Relaxed structures from a DFT study of a regular Si-Si bond near the interface of SiO2 on Si(001) (model 2)

They can include metastable forms and reference structures, such as a clean host or a free molecule. Learned potentials proposed many of the starting structures, and made any amorphous part.

A reaction's end (H8O84Si167), relaxed in r2SCAN:
259
Lattice="12.1738 0 0 0 12.1738 0 0.0833 -0.0539 29.9199" pbc="T T T"
H 12.125 8.182 0.053
Si 9.07 6.953 0.204
Si 7.027 10.75 0.535
Si 4.108 5.249 0.665
O 7.853 7.936 0.657
Si 0.934 0.41 0.817
O 8.605 5.578 0.923
H 3.526 1.232 1.114
Si 10.061 3.011 1.088
O 3.862 6.8 1.054
Si 11.165 7.758 1.088
O 2.044 11.424 1.14
Si 4.912 1.762 1.216
Si 0.025 4.099 1.216
Si 10.909 11.645 1.256
Si 7.316 8.844 1.935
O 2.985 9.101 1.882
Si 6.147 0.054 2.209
Si 8.733 4.593 2.227
Si 1.133 2.336 2.296
Si 4.736 3.76 2.368
Si 3.539 7.651 2.411
Si 9.92 1.152 2.479
Si 12.054 6.069 2.46
Si 10.993 9.656 2.462
Si 2.512 10.565 2.452
Si 6.738 4.274 3.531
Si 5.587 8.001 3.502
Si 7.928 0.662 3.633
Si 9.031 9.189 3.616
Si 4.353 11.497 3.612
Si 2.956 3.006 3.678
Si 1.795 6.676 3.701
Si 10.272 5.46 3.817
Si 0.635 10.223 3.825
Si 11.646 1.814 3.873
Si 6.128 6.127 4.893
Si 3.677 1.163 4.974
Si 7.307 2.479 4.987
Si 2.39 4.839 5.049
Si 9.637 7.351 5.041
Si 4.938 9.714 5.013
Si 8.491 10.994 5.014
Si 0.047 12.107 5.126
Si 10.97 3.657 5.155
Si 1.221 8.43 5.165
Si 5.486 1.829 6.348
Si 4.289 5.48 6.306
Si 1.893 0.563 6.416
Si 9.11 3.034 6.424
Si 7.855 6.703 6.401
Si 11.499 7.887 6.43
Si 3.102 9.094 6.4
Si 6.704 10.359 6.402
Si 10.334 11.539 6.401
Si 0.615 4.27 6.483
Si 6.096 0.011 7.738
Si 4.88 3.659 7.713
Si 3.678 7.272 7.743
Si 9.738 1.193 7.76
Si 1.248 2.398 7.769
Si 8.499 4.874 7.763
Si 12.141 6.089 7.815
Si 7.279 8.529 7.766
Si 10.937 9.727 7.779
Si 2.482 10.919 7.772
Si 7.922 0.582 9.111
Si 11.583 1.777 9.118
Si 3.065 3.038 9.112
Si 6.685 4.248 9.123
Si 1.831 6.715 9.119
Si 5.465 7.915 9.129
Si 9.108 9.117 9.123
Si 0.62 10.331 9.113
Si 4.291 11.57 9.118
Si 10.318 5.461 9.153
Si 3.666 1.204 10.488
Si 7.288 2.39 10.463
Si 10.943 3.599 10.463
Si 2.441 4.875 10.454
Si 6.096 6.097 10.475
Si 9.727 7.316 10.491
Si 1.223 8.534 10.507
Si 4.87 9.755 10.488
Si 8.527 10.942 10.491
Si 12.193 12.131 10.51
Si 9.116 2.962 11.813
Si 0.601 4.252 11.786
Si 4.271 5.482 11.817
Si 7.909 6.727 11.849
Si 6.695 10.366 11.841
Si 1.859 0.564 11.871
Si 5.483 1.791 11.862
Si 11.544 7.938 11.859
Si 3.045 9.182 11.864
Si 10.364 11.497 11.874
Si 1.251 2.442 13.132
Si 8.502 4.827 13.094
Si 12.123 6.069 13.134
Si 3.684 7.333 13.145
Si 9.709 1.133 13.205
Si 4.904 3.655 13.172
Si 7.344 8.594 13.215
Si 10.979 9.718 13.335
Si 2.435 10.941 13.343
Si 6.03 12.126 13.258
Si 11.596 1.8 14.436
Si 1.801 6.728 14.388
Si 3.085 3.029 14.496
Si 6.739 4.27 14.525
Si 10.27 5.432 14.471
Si 5.515 7.954 14.514
Si 7.86 0.529 14.592
Si 9.118 9.162 14.704
Si 4.268 11.495 14.749
Si 0.615 10.341 14.767
Si 2.549 4.968 15.691
Si 10.964 3.595 15.77
Si 6.353 6.198 15.82
Si 7.397 2.452 15.852
Si 9.402 7.113 15.885
Si 12.147 0.158 16.002
Si 3.667 1.276 15.96
Si 1.161 8.327 15.995
Si 4.856 9.562 16.119
Si 8.46 10.997 16.149
O 7.867 6.646 16.444
Si 0.618 4.448 16.938
H 10.62 9.816 16.91
H 11.363 9.776 16.916
Si 4.225 6.018 17.037
Si 10.093 0.285 17.25
Si 5.565 1.984 17.196
Si 9.348 2.606 17.189
Si 11.486 7.251 17.183
Si 1.795 0.889 17.34
Si 3.215 8.209 17.299
Si 6.741 9.949 17.549
O 12.131 5.809 17.602
O 5.31 3.317 18.095
O 6.038 0.838 18.239
H 2.152 11.913 18.21
Si 1.457 2.969 18.508
O 9.131 3.388 18.643
O 11.305 7.943 18.64
Si 4.258 4.386 18.707
O 3.002 8.518 18.904
O 2.88 3.588 19.039
Si 6.016 11.603 19.018
O 9.912 10.127 19.194
Si 7.246 8.388 19.374
Si 10.479 11.63 19.404
O 6.224 7.112 19.499
O 8.795 7.843 19.5
Si 10.222 8.607 19.615
O 4.519 11.385 19.613
O 0.461 2.896 19.786
O 12.05 11.66 19.861
O 4.856 4.922 20.112
Si 8.896 3.212 20.241
O 7.052 11.695 20.267
O 7.885 1.98 20.488
Si 2.934 8.33 20.514
H 6.984 9.208 20.579
O 9.635 0.058 20.654
Si 5.36 6.353 20.663
O 2.316 0.025 20.797
Si 8.109 0.471 21.024
O 10.302 2.88 20.961
O 8.239 4.503 20.973
O 4.053 7.255 21.014
O 1.431 7.932 20.955
O 10.95 8.669 21.047
Si 3.65 11.279 20.968
Si 11.886 2.732 21.2
O 3.255 9.74 21.218
Si 0.742 12.085 21.177
O 0.147 1.287 21.778
O 11.724 6.363 21.805
Si 12.194 7.905 21.752
O 6.303 5.995 21.94
O 4.549 11.743 22.22
O 0.131 3.835 22.287
Si 7.341 4.792 22.306
O 0.659 10.95 22.3
H 7.928 0.364 22.474
O 6.595 3.415 22.753
Si 12.02 5.27 22.945
O 0.129 8.61 23.218
O 8.255 5.232 23.576
Si 12.227 10.193 23.576
O 1.165 5.772 23.71
Si 4.595 0.019 23.765
O 4.962 1.585 23.759
O 10.716 10.741 23.791
O 10.826 5.287 24.017
Si 6.119 2.643 24.098
O 3.141 11.92 24.421
Si 9.43 4.787 24.608
O 5.709 11.4 24.61
O 9.545 3.172 24.719
O 7.332 1.841 24.83
O 8.207 10.645 24.762
O 6.325 8.882 24.946
O 0.965 10.497 24.886
O 3.248 5.213 25.014
O 5.617 6.355 24.957
Si 9.728 11.094 25.023
O 5.506 3.747 25.095
O 9.673 0.537 25.229
Si 1.663 5.397 25.185
Si 6.727 10.396 25.339
Si 8.837 1.912 25.438
Si 4.754 5.1 25.503
Si 2.392 10.98 25.495
O 0.985 3.971 25.605
Si 6.055 7.606 25.88
O 3.322 9.71 25.875
O 9.207 5.457 26.069
O 1.287 6.617 26.189
O 10.303 10.177 26.223
O 2.924 2.451 26.562
O 7.389 7.253 26.722
O 0.461 1.551 26.812
Si 1.387 2.906 26.766
O 4.864 7.911 26.93
O 2.16 11.751 26.894
O 8.774 2.233 27.019
O 6.67 10.545 26.97
O 4.735 5.167 27.12
H 3.634 2.655 27.182
Si 8.285 6.027 27.271
Si 3.735 9 27.28
O 12.02 8.5 27.488
Si 1.096 7.43 27.58
Si 11.13 9.871 27.566
Si 0.907 0.228 27.671
O 7.311 4.818 27.761
O 12.008 11.207 27.847
O 2.428 8.298 27.921
O 5.436 2.922 28.078
O 1.145 3.69 28.143
Si 5.776 4.514 28.154
O 5.505 0.298 28.26
O 4.418 10.058 28.314
Si 5.834 10.871 28.35
O 9.285 0.151 28.49
Si 8.879 1.72 28.532
O 9.161 6.593 28.516
O 0.923 6.279 28.726
O 10.008 9.784 28.759
Si 5.865 1.677 29.039
O 1.27 0.745 29.167
O 7.46 1.82 29.294
Si 1.313 4.788 29.294
O 9.881 2.647 29.397
O 5.497 5.128 29.613
Si 9.394 11.093 29.579
O 2.885 4.721 29.746

A reaction's end (H8O84Si167), relaxed in r2SCAN:
259
Lattice="12.1738 0 0 0 12.1738 0 0.0833 -0.0539 29.9199" pbc="T T T"
H 12.124 8.184 0.055
Si 9.071 6.953 0.205
Si 7.026 10.749 0.536
Si 4.107 5.247 0.671
O 7.853 7.937 0.657
Si 0.934 0.409 0.817
O 8.605 5.578 0.925
H 3.525 1.231 1.119
Si 10.06 3.01 1.088
O 3.86 6.799 1.056
Si 11.165 7.758 1.089
O 2.043 11.422 1.141
Si 4.91 1.76 1.22
Si 0.024 4.097 1.218
Si 10.908 11.644 1.255
Si 7.315 8.843 1.935
O 2.985 9.1 1.883
Si 6.146 0.053 2.21
Si 8.734 4.592 2.228
Si 1.133 2.335 2.296
Si 4.735 3.757 2.372
Si 3.539 7.65 2.413
Si 9.92 1.151 2.478
Si 12.054 6.069 2.461
Si 10.992 9.656 2.463
Si 2.512 10.564 2.453
Si 6.738 4.273 3.532
Si 5.587 8 3.502
Si 7.929 0.661 3.632
Si 9.03 9.188 3.617
Si 4.352 11.496 3.613
Si 2.955 3.003 3.68
Si 1.795 6.676 3.703
Si 10.272 5.459 3.818
Si 0.635 10.223 3.826
Si 11.645 1.812 3.872
Si 6.129 6.126 4.893
Si 3.676 1.162 4.974
Si 7.308 2.477 4.987
Si 2.39 4.838 5.049
Si 9.637 7.35 5.041
Si 4.938 9.713 5.013
Si 8.491 10.993 5.014
Si 0.047 12.106 5.127
Si 10.971 3.655 5.155
Si 1.22 8.43 5.166
Si 5.487 1.829 6.347
Si 4.29 5.478 6.305
Si 1.893 0.561 6.416
Si 9.111 3.033 6.423
Si 7.856 6.702 6.402
Si 11.499 7.886 6.43
Si 3.102 9.092 6.401
Si 6.704 10.358 6.402
Si 10.334 11.538 6.401
Si 0.616 4.269 6.483
Si 6.095 0.011 7.736
Si 4.882 3.658 7.713
Si 3.679 7.269 7.743
Si 9.738 1.192 7.759
Si 1.25 2.397 7.768
Si 8.5 4.872 7.762
Si 12.141 6.088 7.815
Si 7.279 8.53 7.766
Si 10.937 9.727 7.779
Si 2.482 10.918 7.773
Si 7.921 0.582 9.108
Si 11.584 1.776 9.115
Si 3.067 3.037 9.112
Si 6.688 4.247 9.122
Si 1.832 6.712 9.118
Si 5.465 7.914 9.129
Si 9.108 9.118 9.123
Si 0.62 10.33 9.113
Si 4.291 11.571 9.119
Si 10.319 5.459 9.153
Si 3.667 1.204 10.49
Si 7.29 2.387 10.462
Si 10.944 3.597 10.463
Si 2.441 4.872 10.454
Si 6.1 6.097 10.473
Si 9.727 7.314 10.488
Si 1.225 8.532 10.505
Si 4.87 9.754 10.487
Si 8.527 10.944 10.489
Si 12.195 12.132 10.508
Si 9.118 2.958 11.812
Si 0.602 4.247 11.788
Si 4.274 5.48 11.812
Si 7.912 6.726 11.849
Si 6.695 10.363 11.839
Si 1.858 0.568 11.871
Si 5.487 1.788 11.862
Si 11.545 7.935 11.853
Si 3.045 9.184 11.862
Si 10.364 11.503 11.869
Si 1.247 2.44 13.142
Si 8.502 4.822 13.091
Si 12.123 6.066 13.13
Si 3.689 7.333 13.136
Si 9.712 1.134 13.211
Si 4.906 3.654 13.169
Si 7.351 8.596 13.216
Si 10.98 9.72 13.319
Si 2.432 10.946 13.341
Si 6.033 12.122 13.259
Si 1.804 6.735 14.374
Si 11.595 1.8 14.457
Si 3.089 3.03 14.495
Si 6.741 4.265 14.524
Si 10.271 5.42 14.467
Si 5.519 7.953 14.508
Si 7.868 0.509 14.593
Si 9.136 9.159 14.7
Si 4.266 11.499 14.747
Si 0.602 10.351 14.755
Si 2.553 4.975 15.679
Si 7.393 2.436 15.841
Si 10.961 3.599 15.796
Si 6.354 6.198 15.816
Si 9.404 7.109 15.868
Si 12.15 0.142 16.014
Si 3.666 1.278 15.965
Si 1.165 8.358 15.958
Si 4.858 9.565 16.108
Si 8.486 10.975 16.153
O 7.87 6.65 16.436
Si 0.621 4.487 16.935
Si 4.221 6.028 17.03
Si 11.497 7.304 17.113
Si 10.101 0.261 17.243
Si 5.566 1.983 17.199
Si 9.333 2.575 17.188
Si 1.79 0.911 17.345
Si 3.21 8.222 17.283
Si 6.743 9.952 17.537
O 12.173 5.882 17.571
O 5.302 3.323 18.084
H 2.156 11.956 18.236
O 6.051 0.851 18.254
Si 1.447 3.004 18.508
O 11.338 8.103 18.512
O 9.066 3.288 18.663
Si 4.257 4.396 18.702
O 3 8.536 18.888
O 2.876 3.605 19.044
Si 6.029 11.605 19.014
O 9.895 10.169 19.182
Si 7.272 8.389 19.345
O 8.83 7.856 19.418
Si 10.488 11.658 19.407
H 10.698 5.447 19.453
O 6.257 7.108 19.485
Si 10.243 8.647 19.546
O 4.533 11.389 19.614
H 10.03 5.656 19.698
O 0.44 2.935 19.78
O 12.059 11.677 19.86
O 4.867 4.932 20.101
Si 8.869 3.175 20.27
O 7.073 11.671 20.257
Si 2.942 8.34 20.497
O 7.861 1.957 20.591
Si 5.377 6.363 20.648
H 7.039 9.193 20.566
O 9.649 0.075 20.665
O 2.329 0.038 20.796
O 1.444 7.923 20.942
O 10.29 2.874 20.974
O 8.208 4.483 20.972
O 4.073 7.275 20.986
O 10.973 8.656 20.977
Si 3.658 11.286 20.965
Si 8.114 0.432 21.056
Si 11.877 2.75 21.199
O 3.251 9.749 21.209
Si 0.753 12.105 21.174
Si 12.202 7.913 21.727
O 0.164 1.31 21.768
O 11.73 6.377 21.819
O 6.306 6.009 21.936
O 4.557 11.741 22.221
O 0.121 3.849 22.288
Si 7.326 4.794 22.31
O 0.663 10.977 22.303
H 7.934 0.257 22.499
O 6.56 3.434 22.77
Si 12.019 5.282 22.955
O 0.119 8.632 23.186
O 8.255 5.229 23.571
Si 12.224 10.208 23.566
O 1.166 5.775 23.721
Si 4.595 0.015 23.768
O 4.955 1.582 23.769
O 10.712 10.751 23.786
O 10.823 5.296 24.025
Si 6.106 2.644 24.11
O 3.138 11.911 24.418
Si 9.426 4.79 24.609
O 5.709 11.396 24.614
O 9.544 3.175 24.722
O 7.331 1.845 24.825
O 8.207 10.641 24.767
O 6.323 8.878 24.949
O 0.96 10.493 24.882
O 3.246 5.212 25.027
O 5.619 6.346 24.966
Si 9.727 11.096 25.023
O 5.497 3.736 25.123
O 9.667 0.538 25.231
Si 1.661 5.396 25.195
Si 6.726 10.392 25.342
Si 8.834 1.914 25.438
Si 4.751 5.096 25.519
Si 2.387 10.976 25.492
O 0.981 3.97 25.609
Si 6.052 7.603 25.886
O 3.314 9.706 25.877
O 9.197 5.459 26.069
O 1.284 6.615 26.198
O 10.308 10.178 26.219
O 2.92 2.449 26.562
O 7.384 7.255 26.732
O 0.455 1.551 26.816
Si 1.384 2.905 26.769
O 4.858 7.91 26.931
O 2.155 11.751 26.889
O 8.766 2.233 27.019
O 6.669 10.542 26.973
O 4.732 5.171 27.135
H 3.631 2.65 27.18
Si 8.282 6.028 27.275
Si 3.731 8.999 27.283
O 12.018 8.499 27.492
Si 1.094 7.429 27.588
Si 11.128 9.871 27.567
Si 0.904 0.227 27.672
O 7.31 4.818 27.768
O 2.425 8.299 27.928
O 12.006 11.206 27.85
O 5.435 2.922 28.084
O 1.145 3.689 28.147
Si 5.776 4.514 28.163
O 5.505 0.298 28.262
O 4.415 10.059 28.314
Si 5.832 10.87 28.352
O 9.283 0.152 28.49
Si 8.876 1.721 28.532
O 9.163 6.592 28.518
O 0.923 6.278 28.734
O 10.002 9.784 28.756
Si 5.864 1.676 29.043
O 1.273 0.743 29.166
O 7.459 1.819 29.299
Si 1.314 4.786 29.299
O 9.88 2.647 29.396
O 5.5 5.125 29.625
Si 9.391 11.093 29.578
O 2.886 4.718 29.75

A reaction's end (H8O84Si167), relaxed in HSE06:
259
Lattice="12.1738 0 0 0 12.1738 0 0.0833 -0.0539 29.9199" pbc="T T T"
H 12.1 8.162 0.072
Si 9.05 6.942 0.23
Si 7.029 10.743 0.552
Si 4.106 5.249 0.69
O 7.837 7.923 0.69
Si 0.932 0.403 0.84
O 8.6 5.569 0.954
Si 10.052 3.007 1.111
O 3.887 6.798 1.09
Si 11.146 7.747 1.112
H 3.525 1.224 1.171
Si 4.913 1.751 1.248
Si 0.011 4.096 1.241
O 2.045 11.426 1.173
Si 10.911 11.636 1.284
O 2.986 9.098 1.907
Si 7.311 8.842 1.959
Si 6.153 0.045 2.228
Si 1.128 2.334 2.308
Si 8.734 4.588 2.255
Si 4.741 3.755 2.385
Si 3.543 7.652 2.436
Si 9.922 1.146 2.498
Si 12.045 6.066 2.483
Si 10.991 9.647 2.484
Si 2.514 10.56 2.474
Si 5.588 8.006 3.525
Si 7.931 0.658 3.649
Si 6.738 4.269 3.55
Si 9.028 9.188 3.634
Si 4.357 11.492 3.627
Si 2.956 3.001 3.686
Si 1.792 6.674 3.714
Si 10.27 5.457 3.839
Si 0.635 10.217 3.841
Si 11.647 1.811 3.885
Si 6.131 6.126 4.904
Si 3.679 1.161 4.979
Si 7.308 2.475 4.999
Si 4.94 9.715 5.03
Si 8.492 10.993 5.027
Si 2.391 4.835 5.054
Si 9.636 7.351 5.054
Si 0.048 12.103 5.134
Si 10.973 3.653 5.167
Si 1.222 8.425 5.178
Si 4.291 5.477 6.308
Si 1.895 0.56 6.418
Si 5.486 1.827 6.353
Si 9.112 3.03 6.43
Si 7.855 6.702 6.41
Si 11.499 7.884 6.437
Si 3.103 9.091 6.409
Si 6.706 10.359 6.412
Si 10.337 11.536 6.406
Si 0.619 4.269 6.489
Si 6.096 0.012 7.739
Si 4.883 3.658 7.713
Si 3.681 7.267 7.744
Si 9.741 1.19 7.76
Si 1.253 2.396 7.768
Si 8.502 4.871 7.764
Si 12.143 6.087 7.817
Si 7.28 8.529 7.77
Si 10.938 9.726 7.781
Si 2.483 10.918 7.773
Si 7.923 0.581 9.105
Si 11.587 1.775 9.111
Si 3.07 3.037 9.109
Si 6.689 4.246 9.12
Si 1.834 6.713 9.116
Si 5.465 7.914 9.127
Si 9.11 9.117 9.122
Si 0.622 10.33 9.11
Si 4.292 11.572 9.116
Si 10.32 5.458 9.151
Si 2.444 4.872 10.447
Si 3.669 1.204 10.484
Si 7.292 2.386 10.455
Si 10.947 3.595 10.454
Si 6.103 6.096 10.466
Si 9.729 7.314 10.483
Si 1.227 8.533 10.499
Si 4.871 9.755 10.479
Si 8.529 10.945 10.483
Si 12.197 12.132 10.501
Si 9.12 2.954 11.799
Si 0.604 4.248 11.774
Si 4.277 5.48 11.801
Si 7.913 6.727 11.84
Si 11.547 7.937 11.843
Si 6.695 10.366 11.826
Si 1.86 0.567 11.861
Si 5.49 1.787 11.853
Si 3.047 9.187 11.851
Si 10.367 11.502 11.858
Si 1.248 2.442 13.123
Si 8.504 4.818 13.071
Si 12.124 6.066 13.114
Si 3.694 7.335 13.119
Si 9.714 1.132 13.196
Si 4.91 3.655 13.153
Si 7.353 8.6 13.198
Si 6.033 12.121 13.247
Si 10.985 9.723 13.307
Si 2.435 10.947 13.328
Si 1.806 6.739 14.35
Si 11.597 1.799 14.435
Si 10.273 5.414 14.443
Si 3.089 3.033 14.47
Si 6.747 4.261 14.505
Si 5.522 7.959 14.488
Si 7.872 0.507 14.575
Si 9.136 9.165 14.678
Si 0.607 10.353 14.741
Si 4.266 11.499 14.732
Si 2.556 4.98 15.649
Si 7.396 2.43 15.822
Si 10.963 3.595 15.773
Si 6.364 6.202 15.783
Si 9.407 7.11 15.83
Si 3.663 1.284 15.938
Si 1.169 8.355 15.935
Si 12.157 0.148 15.992
Si 4.86 9.565 16.091
Si 8.489 10.977 16.133
O 7.876 6.653 16.399
Si 0.624 4.492 16.903
Si 4.231 6.034 16.986
Si 11.495 7.303 17.075
Si 10.108 0.263 17.213
Si 5.562 1.986 17.17
Si 9.336 2.573 17.166
Si 1.789 0.933 17.323
Si 3.213 8.216 17.257
O 12.158 5.878 17.529
Si 6.742 9.965 17.518
O 5.309 3.34 18.033
O 6.018 0.857 18.236
H 2.16 11.986 18.222
Si 1.459 3.029 18.483
O 11.332 8.093 18.475
O 9.067 3.281 18.64
Si 4.273 4.411 18.66
O 2.998 8.5 18.865
O 2.894 3.624 18.998
Si 6.022 11.616 18.998
O 9.94 10.172 19.145
Si 7.28 8.412 19.332
H 10.695 5.477 19.446
O 8.835 7.881 19.402
Si 10.506 11.665 19.377
O 6.268 7.134 19.483
Si 10.258 8.649 19.517
O 4.541 11.384 19.617
H 10.022 5.676 19.69
O 0.477 2.983 19.771
O 12.072 11.711 19.839
O 4.886 4.946 20.055
Si 8.887 3.172 20.249
O 7.079 11.684 20.225
Si 2.945 8.319 20.474
H 7.055 9.226 20.547
O 9.655 0.067 20.629
O 7.884 1.957 20.582
Si 5.391 6.366 20.628
O 2.337 0.025 20.791
O 10.317 2.871 20.927
O 1.453 7.902 20.931
O 10.992 8.649 20.944
Si 8.128 0.428 21.03
O 8.231 4.471 20.97
O 4.082 7.266 20.971
Si 3.66 11.269 20.961
Si 11.9 2.776 21.176
O 3.247 9.732 21.176
Si 0.761 12.124 21.158
O 0.199 1.342 21.74
Si 12.211 7.917 21.714
O 11.728 6.39 21.84
O 6.317 5.993 21.911
O 4.545 11.703 22.23
O 0.104 3.866 22.286
Si 7.336 4.782 22.297
O 0.634 11.011 22.293
H 7.95 0.238 22.471
O 6.566 3.428 22.758
Si 12.006 5.29 22.969
O 0.129 8.657 23.16
O 8.253 5.214 23.567
Si 12.224 10.226 23.556
O 4.978 1.56 23.744
O 1.149 5.768 23.746
Si 4.607 -0.003 23.768
O 10.711 10.747 23.805
O 10.808 5.299 24.034
Si 6.104 2.643 24.096
O 3.161 11.915 24.441
Si 9.414 4.793 24.621
O 5.724 11.382 24.61
O 7.328 1.868 24.834
O 9.542 3.183 24.755
O 8.211 10.623 24.795
O 0.973 10.506 24.86
O 3.227 5.224 25.049
O 5.605 6.343 24.972
O 6.324 8.868 24.972
Si 9.726 11.096 25.038
O 5.461 3.731 25.087
O 9.65 0.538 25.229
Si 1.644 5.398 25.22
Si 6.727 10.382 25.358
Si 8.828 1.917 25.453
Si 4.737 5.091 25.514
Si 2.385 10.985 25.499
O 0.972 3.975 25.646
Si 6.035 7.593 25.899
O 3.297 9.713 25.902
O 9.172 5.47 26.075
O 1.262 6.617 26.218
O 10.316 10.194 26.24
O 2.901 2.442 26.586
Si 1.373 2.908 26.802
O 7.354 7.239 26.758
O 0.44 1.562 26.859
O 4.833 7.901 26.93
O 2.133 11.762 26.888
O 8.765 2.212 27.037
O 6.653 10.545 26.986
O 4.737 5.148 27.129
H 3.617 2.638 27.196
Si 8.262 6.019 27.294
Si 3.718 8.995 27.297
O 12.012 8.506 27.515
Si 1.081 7.431 27.606
Si 11.125 9.878 27.589
Si 0.897 0.23 27.694
O 7.3 4.802 27.781
O 2.415 8.294 27.942
O 12.006 11.207 27.877
O 5.42 2.908 28.107
O 1.154 3.695 28.179
Si 5.766 4.497 28.17
O 5.484 0.282 28.294
O 4.418 10.037 28.333
Si 5.825 10.86 28.37
O 9.29 0.156 28.53
O 9.134 6.581 28.543
Si 8.867 1.716 28.554
O 0.91 6.282 28.751
O 10.002 9.791 28.775
Si 5.85 1.662 29.063
O 1.273 0.728 29.191
O 7.443 1.8 29.305
Si 1.301 4.796 29.326
O 9.852 2.653 29.424
O 5.478 5.116 29.623
Si 9.394 11.092 29.606
O 2.863 4.74 29.8
